Relaxed structures: amorphous SiO2/HfO2 with an oxide layer of 75% Nb and 25% Ti

Each slab has the added oxide between SiO2 below and HfO2 above. Learned potentials melted, quenched and relaxed it. DFT then relaxed only its middle, for up to 12 steps.

A slab (Hf24Nb6O115Si24Ti2), relaxed in r2SCAN:
171
Lattice="10.5 0 0 0 10.5 0 0 0 30" pbc="T T F"
O 8.882 0.385 5.194
O 0.942 1.291 5.288
O 3.593 0.827 5.421
O 0.524 9.231 5.417
O 6.196 0.616 5.507
O 0.556 6.672 5.649
Si 10.387 0.167 5.774
O 2.601 3.229 5.93
Si 7.65 1.052 6.04
Si 2.325 1.642 6.03
O 7.774 2.646 5.987
O 9.667 4.363 6.146
O 2.803 8.039 6.153
O 5.389 7.23 6.336
Si 1.197 8.036 6.27
Si 4.857 0.524 6.405
O 7.023 5.058 6.41
O 4.294 5.002 6.741
Si 0.125 5.529 6.715
Si 8.195 3.984 6.766
Si 5.708 5.776 6.998
Si 4.173 8.086 7.014
Si 2.924 4.26 7.145
O 4.696 9.592 7.106
O 10.269 0.291 7.385
O 1.544 5.079 7.375
O 7.701 0.554 7.592
O 2.305 1.253 7.634
O 4.858 1.587 7.663
O 9.619 6.216 7.809
O 0.794 8.129 7.867
O 8.791 8.791 8.289
Si 8.999 10.402 8.295
O 8.339 3.732 8.363
Si 3.509 1.893 8.54
O 3.242 3.494 8.55
O 3.883 7.493 8.508
Si 9.894 7.629 8.545
O 5.988 5.991 8.586
Si 4.902 6.761 9.529
O 9.209 0.243 9.807
Si 8.14 3.463 9.946
O 3.652 1.291 10.022
O 6.935 2.331 10.034
O 10.115 7.515 10.15
O 9.52 2.741 10.422
O 4.149 5.6 10.386
O 5.438 7.766 10.64
O 6.252 10.211 10.642
Si 9.47 1.245 11.028
O 7.827 4.647 11.022
Si 6.712 1.179 11.157
O 1.606 8.787 11.503
Si 3.901 1.627 11.583
Si 0.367 7.744 11.559
Si 6.057 8.905 11.599
O 0.324 0.815 11.708
O 3.379 3.152 11.806
O 8.12 1.033 11.954
O 5.449 1.681 12.046
Nb 4.224 4.774 12.05
O 0.717 6.258 12.093
O 7.427 8.355 12.194
O 3.097 0.613 12.513
O 5.843 4.637 12.847
O 10.023 8.551 12.755
Ti 7.768 4.67 12.925
O 5.144 9.256 12.913
Nb 1.491 10.222 12.85
O 8.886 3.289 13.077
O 3.011 5.628 13.103
O 0.982 3.834 13.321
Si 1.371 5.377 13.283
O 8.46 6.238 13.565
Nb 8.482 8.112 13.827
O 0.707 1.038 14.143
Nb 10.159 2.553 14.309
O 1.883 9.188 14.307
Si 5.64 9.15 14.483
O 7.209 9.671 14.613
O 1.125 6.059 14.718
O 5.74 7.56 14.863
O 7.434 4.2 15.113
O 8.843 1.665 15.268
O 9.149 8.161 15.501
O 4.675 9.899 15.547
O 5.875 1.696 15.635
O 4.88 5.01 15.619
O 10.387 3.918 15.708
O 2.637 0.943 16.026
Ti 5.921 3.554 16.019
Si 0.817 5.263 16.083
O 3.107 7.493 16.288
Hf 2.235 9.302 16.29
Nb 4.78 6.792 16.446
Hf 7.653 0.47 16.491
Nb 4.244 1.007 16.8
Hf 8.575 4.636 16.782
O 10.131 6.103 16.77
O 2.058 4.834 16.969
O 0.608 8.835 17.134
O 4.482 2.889 17.264
O 7.776 9.214 17.509
O 7.777 6.288 17.585
Hf 9.351 7.913 17.602
O 6.867 3.653 17.672
O 5.633 7.882 17.697
O 8.955 1.023 17.845
O 3.432 9.942 17.943
O 6.129 0.694 17.953
O 4.656 5.662 18.119
O 9.538 3.826 18.217
Hf 3.209 4.18 18.455
O 2.807 2.221 18.798
Hf 6.486 6.097 19.158
Hf 6.207 9.32 19.18
O 10.202 6.599 19.348
Hf 6.074 2.3 19.371
O 9.856 9.087 19.408
Hf 9.478 0.705 19.704
O 4.884 3.904 19.868
O 1.729 4.336 19.908
Hf 10.046 4.513 19.89
O 7.189 7.741 19.903
Hf 2.896 9.485 19.935
O 4.812 0.57 20.028
O 4.488 8.159 20.005
O 1.398 0.341 20.187
O 7.901 2.289 20.176
O 10.432 2.473 20.194
O 8.052 5.271 20.25
Si 0.012 7.887 20.275
O 7.727 10.223 20.262
O 1.593 8.065 20.427
Hf 1.862 2.264 20.485
O 5.931 5.937 21.334
O 5.897 2.424 21.558
O 9.586 7.733 21.701
O 5.914 9.387 21.683
O 9.395 0.643 21.904
O 3.391 2.442 21.938
O 9.454 4.195 21.9
Hf 4.946 4.244 21.985
O 3.581 5.902 22.042
Hf 4.935 7.626 21.969
O 3.438 9.559 21.961
Hf 5.053 0.633 22.084
Hf 7.888 2.429 22.258
Hf 7.888 5.932 22.257
Hf 7.888 9.43 22.261
O 6.998 0.679 22.883
O 0.973 2.42 22.914
O 7 4.18 22.876
O 0.972 5.925 22.917
O 6.997 7.679 22.884
O 0.972 9.424 22.926
Hf 10.41 0.677 23.63
Hf 10.412 4.178 23.617
Hf 10.41 7.678 23.626
O 4.05 0.676 23.803
O 4.052 4.179 23.802
O 4.054 7.678 23.814
Hf 2.724 2.425 23.851
Hf 2.725 5.926 23.852
Hf 2.725 9.423 23.856
O 9.196 2.427 23.977
O 9.194 5.922 23.973
O 9.193 9.424 23.983
O 1.685 0.678 24.699
O 1.685 4.173 24.69
O 1.684 7.672 24.698

A slab (Hf24Nb6O115Si24Ti2), relaxed in r2SCAN:
171
Lattice="10.5 0 0 0 10.5 0 0 0 30" pbc="T T F"
O 8.595 2.858 5.474
O 10.207 0.818 5.739
O 0.786 3.398 5.651
O 5.875 2.416 5.796
O 2.65 5.409 5.813
O 3.262 2.797 5.949
O 3.583 8.041 6.023
O 1.741 9.798 6.015
Si 10.053 2.413 6.077
O 4.184 0.282 6.235
Si 7.246 3.088 6.376
Si 2.167 3.931 6.354
O 9.866 8.601 6.433
Si 4.482 1.883 6.48
Si 0.245 10.005 6.549
O 5.073 6.066 6.587
Si 3.532 6.531 6.627
O 7.477 7.368 6.624
Si 3.209 9.513 6.61
O 7.181 4.684 6.658
Si 6.567 6.095 7.161
Si 8.673 8.107 7.457
O 10.048 2.59 7.687
O 7.49 2.323 7.785
O 2.063 4.099 7.988
O 4.572 2.184 8.069
O 2.935 6.519 8.147
O 0.291 10.341 8.139
O 3.147 9.309 8.213
O 8.343 9.506 8.252
Si 8.811 2.454 8.707
O 8.938 7.068 8.726
O 6.499 6.269 8.782
Si 2.335 5.307 9.059
Si 9.527 10.202 9.149
O 8.985 1.122 9.612
Si 4.519 1.804 9.626
Si 3.42 9.679 9.732
O 4.673 0.206 9.787
O 8.716 3.584 9.83
Si 7.741 6.711 9.754
O 1.013 5.725 9.899
O 3.503 4.984 10.135
O 3.147 2.206 10.424
O 5.7 2.529 10.427
O 9.997 9.343 10.432
O 2.095 10.395 10.372
O 7.17 7.943 10.634
O 3.865 8.391 10.581
O 8.488 5.811 10.825
Si 2.211 1.228 11.325
Si 8.529 4.231 11.319
Si 0.684 5.797 11.492
Si 3.596 5.207 11.739
O 0.907 2.074 11.78
O 6.907 4.326 11.774
Si 5.743 3.239 11.867
O 10.174 4.575 11.943
O 0.134 7.247 11.934
Si 10.119 8.794 11.94
Si 4.34 8.08 12.098
O 4.501 6.475 12.165
Si 7.225 8.18 12.23
O 2.073 5.415 12.278
O 4.347 3.912 12.354
O 8.689 2.908 12.505
O 5.743 8.795 12.548
O 8.614 8.966 12.572
O 2.873 0.598 12.688
O 0.683 9.608 12.861
O 6.155 2.178 13.051
O 3.128 8.506 13.066
O 7.309 6.837 13.162
Nb 0.024 2.876 13.337
Si 2.215 9.786 13.412
Nb 7.438 2.735 14.303
O 1.19 1.808 14.42
O 7.945 4.543 14.536
O 9.228 1.991 14.594
O 0.32 4.298 14.554
Nb 7.638 6.43 14.962
O 2.259 9.899 15.04
O 7.941 8.304 15.328
O 0.5 8.013 15.536
O 7.218 1.184 15.638
O 5.929 3.308 15.592
O 3.574 7.632 15.835
O 3.69 4.918 16.004
O 6.142 6.291 15.988
Hf 1.674 1.033 16.108
O 9.122 6.255 16.291
Hf 10.378 4.628 16.443
O 9.938 10.474 16.393
O 3.409 1.96 16.485
Nb 1.97 8.049 16.591
Hf 9.343 8.439 16.636
Nb 8.667 1.396 16.728
Nb 4.493 3.471 16.662
O 8.818 3.234 16.888
O 1.302 6.018 17.004
O 0.915 2.789 17.101
Hf 4.612 6.541 17.165
O 1.833 9.815 17.529
O 7.848 0.762 18.344
O 4.872 4.691 18.261
O 2.935 7.311 18.341
O 8.147 8.492 18.261
O 5.357 7.999 18.499
O 5.176 0.601 18.556
O 0.19 7.923 18.556
O 10.329 4.557 18.684
O 10.406 1.095 18.788
Hf 6.548 9.667 18.944
Ti 0.984 2.824 18.982
Hf 1.314 6.094 19.105
O 2.326 4.123 19.257
Ti 1.278 10.215 19.294
O 2.273 1.417 19.395
O 8.067 6.285 20.015
Hf 4.1 0.872 20.13
Hf 9.148 7.971 20.058
O 2.786 9.578 20.145
Hf 8.928 1.125 20.2
O 7.969 2.858 20.193
Hf 4.102 4.612 20.214
Hf 4.034 7.863 20.16
Hf 8.976 4.57 20.256
O 7.95 9.762 20.447
O 2.756 6.267 20.531
O 4.82 2.739 20.603
O 0.047 9.73 20.614
O 0.023 2.805 20.653
O 5.251 6.232 20.666
O 0.011 6.278 20.676
O 5.292 9.635 20.655
O 4.077 0.99 22.309
O 9.327 0.996 22.303
O 4.073 4.494 22.306
O 9.322 4.495 22.304
O 4.075 7.994 22.309
O 9.325 7.987 22.306
O 1.352 0.989 22.505
O 6.604 0.99 22.495
O 1.35 4.49 22.509
O 6.6 4.49 22.497
O 1.352 7.984 22.508
O 6.602 7.991 22.497
Hf 0.238 2.739 22.79
Hf 5.486 2.739 22.787
Hf 0.236 6.237 22.796
Hf 5.486 6.24 22.786
Hf 0.239 9.737 22.79
Hf 5.486 9.74 22.791
Hf 2.823 0.987 23.894
Hf 8.073 0.99 23.886
Hf 2.824 4.488 23.895
Hf 8.07 4.489 23.888
Hf 2.824 7.986 23.896
Hf 8.071 7.989 23.888
O 1.675 2.738 24.321
O 4.117 2.739 24.26
O 6.923 2.74 24.314
O 9.365 2.742 24.259
O 1.677 6.237 24.327
O 4.12 6.24 24.263
O 6.924 6.24 24.312
O 9.365 6.239 24.268
O 1.675 9.736 24.319
O 4.117 9.742 24.266
O 6.925 9.74 24.314
O 9.365 9.743 24.257

A slab (Hf24Nb6O115Si24Ti2), relaxed in r2SCAN:
171
Lattice="10.5 0 0 0 10.5 0 0 0 30" pbc="T T F"
O 2.804 2.815 5.487
O 8.186 3.61 5.468
O 5.684 2.677 5.634
O 4.209 0.537 5.698
O 9.304 6.249 5.724
O 0.268 4.088 5.808
O 7.726 0.898 5.852
O 0.856 7.983 5.909
Si 4.201 2.12 6.06
Si 7.235 2.443 6.143
Si 9.264 4.665 6.141
O 6.186 9.282 6.13
O 3.549 8.567 6.218
O 8.827 8.846 6.151
Si 1.425 3.113 6.378
Si 9.853 7.605 6.461
Si 4.667 9.713 6.518
Si 7.643 9.903 6.543
O 0.707 1.694 6.772
Si 2.077 8.446 6.893
O 1.689 9.894 7.498
O 4.124 2.274 7.665
O 8.797 4.752 7.696
O 7.365 2.613 7.765
O 1.978 3.761 7.764
Si 0.971 0.713 8.055
O 2.145 7.383 8.126
O 10.065 7.369 8.087
O 4.688 10.034 8.107
O 7.71 10.076 8.154
Si 2.926 2.761 8.633
Si 7.881 3.848 8.682
O 10.11 0.345 8.818
O 1.993 1.491 9.062
Si 0.854 7.152 9.09
O 6.569 4.541 9.34
Si 8.663 10.469 9.387
Si 4.553 9.814 9.751
O 3.477 3.532 9.894
O 8.957 3.746 9.92
O 0.991 5.775 9.894
O 0.817 8.409 10.094
O 8.039 1.234 10.171
O 3.384 8.772 10.251
O 4.317 0.717 10.54
O 5.878 9.273 10.539
O 8.835 9.316 10.51
O 6.079 6.796 10.582
Si 6.298 5.229 10.789
Si 2.043 8.531 11.138
Si 3.627 3.853 11.462
Si 8.959 4.184 11.49
O 4.997 4.678 11.539
Si 1.19 5.656 11.509
Si 6.013 8.039 11.612
Si 7.789 1.575 11.733
O 7.599 5.033 11.75
O 6.241 1.986 11.847
Si 4.773 1.302 11.989
O 2.306 4.609 11.959
O 10.237 5.069 11.993
O 1.8 7.122 11.998
Si 8.576 9.284 12.106
O 1.808 9.837 12.052
O 3.741 2.5 12.329
O 8.763 2.76 12.255
O 7.446 8.191 12.392
O 8.086 0.25 12.612
O 4.918 7.882 12.779
O 9.936 8.965 12.957
O 4.796 0.334 13.308
Si 0.759 9.949 13.273
O 0.305 0.95 13.591
O 4.554 5.258 14.173
Ti 4.877 6.97 14.459
O 1.35 9.205 14.555
O 5.94 2.552 14.748
O 9.415 3.177 15.027
Nb 4.931 1.082 15.102
Nb 9.966 1.573 15.242
O 6.511 6.494 15.206
Hf 6.01 4.48 15.347
O 9.166 6.711 15.315
Nb 0.292 7.743 15.294
O 1.503 6.482 15.524
O 3.329 1.637 15.698
O 8.549 0.452 15.782
O 3.944 7.329 15.937
O 2.19 4.121 16.082
O 5.849 0.365 16.561
O 7.601 4.674 16.634
O 0.691 1.484 16.7
O 7.432 8.405 16.685
O 4.828 4.669 16.829
Nb 7.982 6.463 16.776
O 0.047 8.463 16.893
Hf 2.886 5.853 16.959
Ti 7.616 10.058 17.12
Nb 2.269 2.686 17.194
O 3.534 1.849 18.359
O 1.53 6.569 18.362
O 9.108 6.63 18.378
O 3.055 4.236 18.465
O 6.556 6.402 18.459
O 8.979 10.092 18.491
O 1.034 2.841 18.7
O 4.057 6.505 18.688
O 8.809 2.494 18.801
O 6.092 2.819 18.818
O 4.013 9.678 18.816
O 6.508 9.836 18.767
Hf 5.237 4.68 18.88
Hf 0.226 8.029 18.935
O 1.072 9.873 18.856
Hf 5.223 0.971 19.105
Hf 0.011 1.121 19.089
Hf 5.299 8.086 19.168
Nb 7.794 2.948 20.212
Hf 2.609 6.237 20.25
Hf 8.049 6.278 20.195
Hf 2.486 3.064 20.262
O 6.751 4.666 20.29
Hf 7.957 9.843 20.314
Hf 2.604 9.876 20.275
O 6.872 1.135 20.495
O 1.558 1.177 20.483
O 1.594 8.015 20.474
O 6.854 8.015 20.478
O 9.385 8.08 20.567
O 9.408 0.876 20.747
O 4.127 0.989 20.739
O 4.135 4.537 20.656
O 9.105 4.499 20.69
O 1.502 4.671 20.702
O 4.129 7.997 20.758
O 2.945 2.79 22.357
O 8.195 2.798 22.36
O 2.95 6.296 22.356
O 8.198 6.295 22.361
O 2.948 9.801 22.36
O 8.199 9.795 22.361
O 0.223 2.796 22.556
O 5.473 2.793 22.554
O 0.226 6.294 22.55
O 5.476 6.296 22.557
O 0.225 9.795 22.558
O 5.478 9.796 22.551
Hf 4.359 1.044 22.844
Hf 9.611 1.044 22.844
Hf 4.363 4.544 22.84
Hf 9.61 4.545 22.845
Hf 4.364 8.046 22.842
Hf 9.612 8.044 22.845
Hf 1.697 2.793 23.944
Hf 6.944 2.794 23.944
Hf 1.698 6.293 23.939
Hf 6.948 6.294 23.947
Hf 1.697 9.794 23.946
Hf 6.947 9.795 23.944
O 2.99 1.046 24.32
O 8.239 1.047 24.315
O 2.992 4.544 24.31
O 8.241 4.546 24.319
O 2.992 8.046 24.312
O 8.242 8.044 24.317
O 0.549 1.045 24.372
O 5.798 1.044 24.37
O 0.551 4.547 24.369
O 5.799 4.544 24.369
O 0.551 8.042 24.37
O 5.8 8.048 24.372

A slab (Hf24Nb6O115Si24Ti2), relaxed in r2SCAN:
171
Lattice="10.5 0 0 0 10.5 0 0 0 30" pbc="T T F"
O 7.322 1.73 5.495
O 6.641 9.567 5.574
O 9.236 10.458 5.603
O 0.609 8.67 5.719
O 7.77 4.581 5.812
O 7.495 7.1 5.761
Si 7.697 0.242 6.047
O 1.306 0.767 5.963
O 10.034 6.24 6.026
O 2.22 6.694 6.22
O 4.83 7.526 6.162
Si 6.352 8.117 6.306
Si 0.179 10.134 6.258
O 3.028 2.708 6.433
Si 7.357 3.101 6.401
Si 8.454 5.959 6.403
O 4.219 4.967 6.523
Si 0.727 7.261 6.52
Si 3.73 6.478 6.787
O 5.844 3.1 7.018
Si 1.938 1.7 7.135
Si 4.263 3.494 7.189
O 8.655 2.882 7.33
O 7.672 0.173 7.681
O 0.671 2.4 7.936
O 6.643 8.289 7.889
O 0.143 10.117 7.888
O 8.443 6.073 8.036
O 0.541 7.594 8.121
O 2.887 0.908 8.222
O 3.634 6.554 8.384
Si 9.725 2.888 8.517
Si 7.491 9.409 8.69
O 3.903 3.24 8.782
Si 0.024 8.908 8.969
O 8.914 8.754 9.086
O 10.012 4.357 9.152
Si 3.655 1.756 9.378
O 5.109 1.13 9.545
Si 8.981 5.546 9.472
O 9.424 2.13 9.96
Si 3.543 6.206 9.983
O 6.934 9.957 10.088
O 7.717 4.838 10.186
O 4.887 5.353 10.344
O 2.096 5.503 10.253
O 0.698 8.925 10.394
O 9.988 6.332 10.525
Si 5.665 0.198 10.736
O 2.829 1.772 10.794
O 4.533 9.588 11.034
O 3.607 7.354 11.143
Si 0.769 5.517 11.186
O 7.4 7.192 11.153
Ti 6.436 5.554 11.262
Si 9.929 2.681 11.428
O 0.363 3.989 11.519
O 9.078 9.352 11.769
Si 0.207 9.311 11.891
Si 2.011 1.175 12.041
O 5.826 1.152 12.028
O 0.431 1.526 11.998
O 1.764 10.049 12.097
Si 7.862 8.329 12.228
O 8.76 2.824 12.509
Nb 4.64 8.308 12.465
O 6.557 4.258 12.555
O 1.068 6.2 12.626
O 6.476 9.082 12.62
O 5.603 6.668 12.994
O 0.341 8.803 13.412
O 2.755 1.247 13.49
Si 7.65 3.484 13.479
O 8.366 7.557 13.603
O 4.25 9.773 13.692
Hf 5.01 1.253 13.776
O 4.399 3.171 13.823
O 2.845 7.75 13.796
Si 1.706 6.568 14.065
Hf 2.235 9.677 14.227
O 7.015 2.164 14.268
O 8.078 4.649 14.511
Hf 6.847 6.264 14.59
O 2.462 5.283 14.718
O 8.538 10.049 14.739
O 0.609 7.148 15.142
Nb 9.639 8.495 15.158
Nb 3.895 4.142 15.265
O 0.648 10.135 15.397
O 5.726 0.464 15.556
Ti 7.577 0.834 15.582
O 5.444 5.07 15.551
O 5.866 7.737 15.801
O 8.262 7.224 16.019
O 2.98 9.784 16.183
O 3.517 2.759 16.439
O 8.416 1.774 16.815
Si 7.012 7.835 16.944
O 9.735 9.079 16.988
Hf 4.825 9.744 17.094
O 7.15 9.434 17.298
Nb 1.165 9.996 17.288
O 1.444 8.46 18.147
O 1.8 3.82 18.205
O 7.038 6.868 18.25
O 2.201 0.808 18.281
O 4.841 8.262 18.315
O 4.912 0.694 18.402
O 10.29 0.533 18.51
Nb 3.16 2.671 18.479
O 4.516 3.912 18.648
O 9.816 4.395 18.598
Hf 8.865 2.463 18.718
Hf 8.748 9.555 18.944
O 7.445 3.854 19.085
O 9.49 7.528 19.062
Nb 8.58 5.807 19.27
O 7.761 0.96 19.43
O 7.153 9.111 20.045
Hf 0.896 4.286 20.064
O 1.782 6.04 20.056
Hf 5.702 7.663 20.051
Hf 0.919 7.822 20.139
Hf 5.9 0.462 20.169
Hf 1.07 0.685 20.249
Hf 5.773 4.25 20.182
O 2.227 2.486 20.268
O 10.045 2.42 20.454
O 7.22 5.933 20.52
O 1.975 9.47 20.477
O 5.109 2.344 20.642
O 4.704 5.927 20.608
O 9.948 9.548 20.599
O 9.845 5.687 20.708
O 4.746 9.385 20.701
O 0.647 0.655 22.296
O 5.896 0.655 22.286
O 0.645 4.153 22.293
O 5.894 4.158 22.286
O 0.647 7.659 22.292
O 5.895 7.655 22.284
O 3.368 0.659 22.479
O 8.621 0.656 22.486
O 3.364 4.156 22.478
O 8.619 4.157 22.486
O 3.369 7.657 22.486
O 8.617 7.659 22.48
Hf 4.484 2.408 22.765
Hf 9.736 2.407 22.778
Hf 4.482 5.906 22.767
Hf 9.732 5.909 22.771
Hf 4.485 9.408 22.765
Hf 9.736 9.406 22.776
Hf 1.903 0.656 23.877
Hf 7.148 0.655 23.872
Hf 1.898 4.155 23.875
Hf 7.145 4.156 23.872
Hf 1.898 7.656 23.876
Hf 7.145 7.656 23.871
O 5.852 2.409 24.239
O 0.6 5.91 24.244
O 5.848 5.907 24.243
O 5.852 9.407 24.24
O 0.604 2.408 24.253
O 3.048 2.406 24.295
O 8.293 2.406 24.299
O 3.043 5.902 24.296
O 8.29 5.909 24.295
O 0.606 9.405 24.251
O 3.049 9.409 24.295
O 8.294 9.404 24.299

A slab (Hf24Nb6O115Si24Ti2), relaxed in r2SCAN:
171
Lattice="10.5 0 0 0 10.5 0 0 0 30" pbc="T T F"
O 2.17 0.05 5.443
O 9.89 1.242 5.402
O 4.675 0.869 5.468
O 7.197 1.579 5.645
O 4.207 8.718 5.804
O 5.341 3.475 5.923
Si 0.76 0.581 6.095
Si 3.661 10.243 6.073
Si 5.706 1.906 6.188
O 4.379 6.017 6.182
O 2.787 3.875 6.284
Si 8.631 1.666 6.395
Si 4.265 4.461 6.637
Si 4.683 7.5 6.795
O 0.191 9.733 6.802
O 1.183 1.843 7.02
O 8.65 3.185 6.984
O 0.354 4.46 6.953
O 6.298 7.531 7.056
Si 1.56 3.396 7.232
O 8.454 5.859 7.359
O 8.646 0.603 7.638
Si 9.352 4.511 7.588
O 3.704 10.429 7.698
O 5.608 1.663 7.805
Si 7.62 7.162 7.943
O 8.622 8.437 7.94
Si 9.533 9.768 7.944
O 3.813 7.754 8.15
O 4.452 4.374 8.261
Si 4.726 0.668 8.728
O 2.054 3.38 8.777
O 9.582 4.357 9.184
Si 3.262 4.309 9.368
O 7.087 6.671 9.392
O 10.183 10.005 9.399
O 5.072 9.753 9.472
O 2.657 5.771 9.561
Si 4.023 8.471 9.603
O 4.056 1.516 9.905
O 2.461 8.31 10.187
Si 9.943 5.106 10.609
O 0.467 6.427 10.676
Si 2.083 6.779 10.684
O 3.926 3.847 10.769
O 4.838 7.762 10.789
Si 9.851 0.007 10.884
O 8.838 1.307 10.905
O 6.307 2.398 10.938
Si 7.136 6.32 10.981
Si 4.678 2.453 11.064
O 8.49 5.465 11.245
O 0.202 4.038 11.549
Si 7.37 1.395 11.645
O 6.752 10.389 11.639
O 0.736 0.146 11.721
O 5.789 5.694 11.7
O 7.278 7.703 11.748
O 9.121 9.36 11.75
O 3.018 6.482 12.036
Si 4.64 6.846 12.111
Si 7.609 9.149 12.258
O 4.299 1.956 12.552
O 1.627 2.53 13.149
Si 0.513 3.675 13.085
O 7.56 1.831 13.193
Si 0.644 10.373 13.324
O 5.058 7.57 13.52
O 9.608 3.295 13.806
O 9.87 0.706 13.861
O 0.359 8.861 13.911
O 7.409 9.149 13.856
O 2.089 0.166 13.991
O 1.111 4.92 13.974
Nb 3.209 1.692 14.057
Si 8.852 1.918 14.151
O 4.44 0.686 15.028
Nb 6.09 8.371 15.044
O 3.036 3.183 15.318
O 3.294 5.952 15.529
Nb 1.958 4.665 15.638
O 8.456 1.788 15.732
O 6.955 6.975 15.795
Nb 0.295 8.527 15.778
O 10.405 6.635 15.878
O 8.078 4.57 16.192
O 0.377 3.449 16.316
O 4.537 8.596 16.265
O 6.748 9.771 16.254
O 1.931 8.361 16.519
O 0.102 10.412 16.472
O 9.021 8.505 16.741
Ti 4.472 0.209 16.867
Hf 8.665 6.407 16.87
Hf 8.503 10.486 17.007
Nb 9.175 3.36 17.084
O 2.787 0.812 17.226
Hf 3.416 7.154 17.156
O 5.622 1.455 17.373
O 1.973 5.406 17.548
O 9.404 1.65 18.083
O 9.666 4.934 18.145
Hf 0.998 0.979 18.168
O 5.019 6.755 18.654
O 7.652 6.8 18.683
O 4.81 9.842 18.735
O 7.645 3.367 18.794
O 7.524 10.234 18.81
O 1.04 3.014 18.948
O 2.64 7.703 18.921
O 10.259 9.906 18.968
O 5.109 3.542 19.115
Nb 1.044 4.863 19.202
Hf 6.354 8.515 19.197
Hf 6.082 1.874 19.253
O 0.16 6.949 19.275
Hf 6.255 5.074 19.381
O 2.028 10.477 19.601
Ti 1.128 8.615 19.773
O 2.428 5.287 20.318
Hf 8.906 3.151 20.542
Hf 3.679 6.819 20.547
Hf 9.002 6.757 20.489
Hf 3.758 10.129 20.526
Hf 8.924 10.361 20.5
O 7.768 8.472 20.618
O 7.645 1.56 20.662
O 7.818 5.049 20.701
O 4.922 1.23 20.807
O 10.304 4.869 20.841
O 10.159 1.516 20.93
O 5.085 8.489 20.862
O 5.173 5.468 20.968
O 2.414 8.488 21.137
O 10.225 8.581 21.062
O 3.85 3.268 22.63
O 9.101 3.261 22.626
O 3.843 6.777 22.634
O 9.095 6.771 22.627
O 3.841 10.275 22.631
O 9.092 10.272 22.625
O 1.129 3.269 22.819
O 6.378 3.27 22.818
O 1.121 6.771 22.826
O 6.37 6.772 22.828
O 1.119 10.272 22.825
O 6.369 10.271 22.827
Hf 0.007 1.521 23.111
Hf 5.257 1.522 23.114
Hf 0.012 5.017 23.109
Hf 5.261 5.019 23.115
Hf 0.006 8.522 23.111
Hf 5.255 8.523 23.119
Hf 2.594 3.269 24.213
Hf 7.846 3.266 24.209
Hf 2.592 6.771 24.216
Hf 7.845 6.769 24.212
Hf 2.59 10.273 24.215
Hf 7.842 10.27 24.212
O 1.443 1.525 24.64
O 3.885 1.522 24.588
O 6.695 1.523 24.639
O 9.135 1.516 24.584
O 1.448 5.019 24.639
O 3.889 5.02 24.584
O 6.701 5.017 24.639
O 9.14 5.016 24.578
O 1.443 8.522 24.639
O 3.884 8.527 24.591
O 6.696 8.521 24.642
O 9.136 8.521 24.582
